Relaxed crystal structures

Si2O3Cl2 (R-3), relaxed in r2SCAN+D4:
{"group": "R-3", "cell": {"a": 12.14, "c": 12.917}, "sites": [["Si", "6c", 0, 0, 0.2085], ["Si", "18f", 0.0085, 0.2126, 0.0691], ["O", "18f", 0.0057, 0.1282, 0.1666], ["O", "18f", 0.0827, 0.5476, 0.6647], ["Cl", "6c", 0, 0, 0.3637], ["Cl", "18f", 0.0224, 0.3155, 0.453]]}

(H3O)Cl (R3m), relaxed in r2SCAN+D4:
{"group": "R3m", "cell": {"a": 4.817, "c": 8.385}, "sites": [["Cl", "3a", 0, 0, 0], ["O", "3a", 0, 0, 0.4475], ["H", "9b", 0.2298, 0.1149, 0.4081]]}

(H3O)Cl3 (R3m), relaxed in r2SCAN+D4:
{"group": "R3m", "cell": {"a": 4.814, "c": 23.166}, "sites": [["Cl", "3a", 0, 0, 0], ["Cl", "3a", 0, 0, 0.8755], ["Cl", "3a", 0, 0, 0.7883], ["O", "3a", 0, 0, 0.3749], ["H", "9b", 0.2294, 0.1147, 0.3607]]}

(H3O)Cl3 (R3m), relaxed in r2SCAN+rVV10:
{"group": "R3m", "cell": {"a": 4.814, "c": 22.837}, "sites": [["Cl", "3a", 0, 0, 0], ["Cl", "3a", 0, 0, 0.8746], ["Cl", "3a", 0, 0, 0.786], ["O", "3a", 0, 0, 0.3759], ["H", "9b", 0.2292, 0.1146, 0.3615]]}

Cl2·2H2O (Cm), relaxed in r2SCAN+D4:
{"group": "Cm", "cell": {"a": 7.686, "b": 4.326, "c": 8.068, "beta": 116.53}, "sites": [["O", "2a", 0, 0, 0], ["O", "2a", 0.73, 0, 0.1108], ["H", "4b", 0.085, 0.1834, 0.0313], ["H", "2a", 0.8394, 0, 0.0759], ["H", "2a", 0.7887, 0, 0.2444], ["Cl", "2a", 0.7576, 0, 0.6794], ["Cl", "2a", 0.5395, 0, 0.4143]]}

Cl2·H2O (P21), relaxed in r2SCAN+D4:
{"group": "P2_1", "cell": {"a": 6.249, "b": 4.273, "c": 6.43, "beta": 103.5}, "sites": [["O", "2a", 0.992, 0, 0.1194], ["H", "2a", 1.0009, 0.1942, 0.0368], ["H", "2a", 0.8553, 0.0142, 0.1641], ["Cl", "2a", 0.2429, 0.0105, 0.4875], ["Cl", "2a", 0.415, 0.0054, 0.7978]]}

Cl2·H2O (P21), relaxed in r2SCAN:
{"group": "P2_1", "cell": {"a": 7.871, "b": 4.444, "c": 5.131, "beta": 90.84}, "sites": [["O", "2a", 0.9924, 0, 0.1406], ["H", "2a", -0.0013, 0.1913, 0.0415], ["H", "2a", 0.8951, 0.0166, 0.2516], ["Cl", "2a", 0.2243, 0.0155, 0.4844], ["Cl", "2a", 0.4032, 0.0234, 0.7746]]}

Cl2·H2O (P21), relaxed in r2SCAN+D4:
{"group": "P2_1", "cell": {"a": 7.626, "b": 4.421, "c": 5.095, "beta": 90.17}, "sites": [["O", "2a", 0.9895, 0, 0.1391], ["H", "2a", 0.998, 0.1929, 0.0399], ["H", "2a", 0.8884, 0.0175, 0.2513], ["Cl", "2a", 0.2233, 0.0133, 0.4817], ["Cl", "2a", 0.4048, 0.0187, 0.7759]]}

Cl2O·H2O (Imm2), relaxed in r2SCAN+D4:
{"group": "Imm2", "cell": {"a": 4.612, "b": 7.07, "c": 7.14}, "sites": [["O", "2a", 0, 0, 0], ["O", "2b", 0, 0.5, 0.2925], ["Cl", "4d", 0, 0.2073, 0.1332], ["H", "4c", 0.3288, 0, 0.8736]]}

Cl2·H2O (I-4), relaxed in r2SCAN+D4:
{"group": "I-4", "cell": {"a": 13.293, "c": 3.889}, "sites": [["O", "8g", 0.1286, 0.062, -0.0446], ["H", "8g", 0.063, 0.0966, -0.0267], ["H", "8g", 0.1678, 0.0875, 0.1461], ["Cl", "8g", 0.2815, 0.127, 0.5735], ["Cl", "8g", 0.4096, 0.1721, 0.3423]]}

HClO (I-4), relaxed in r2SCAN+D4:
{"group": "I-4", "cell": {"a": 8.38, "c": 7.222}, "sites": [["O", "8g", 0.1663, 0.1485, 0.0049], ["H", "8g", 0.05, 0.1735, 0.0002], ["Cl", "8g", 0.2291, 0.228, 0.2111]]}

HClO (I-4), relaxed in r2SCAN+D4:
{"group": "I-4", "cell": {"a": 10.552, "c": 4.423}, "sites": [["O", "8g", 0.2089, 0.1992, -0.0305], ["H", "8g", 0.2421, 0.2367, 0.1621], ["Cl", "8g", 0.0489, 0.2208, -0.0036]]}

HClO (R-3), relaxed in r2SCAN+D4:
{"group": "R-3", "cell": {"a": 16.278, "c": 4.947}, "sites": [["O", "18f", 0.2529, -0.0145, 0.1501], ["H", "18f", 0.3011, 0.0236, 0.2902], ["Cl", "18f", 0.2496, 0.0692, -0.0476]]}
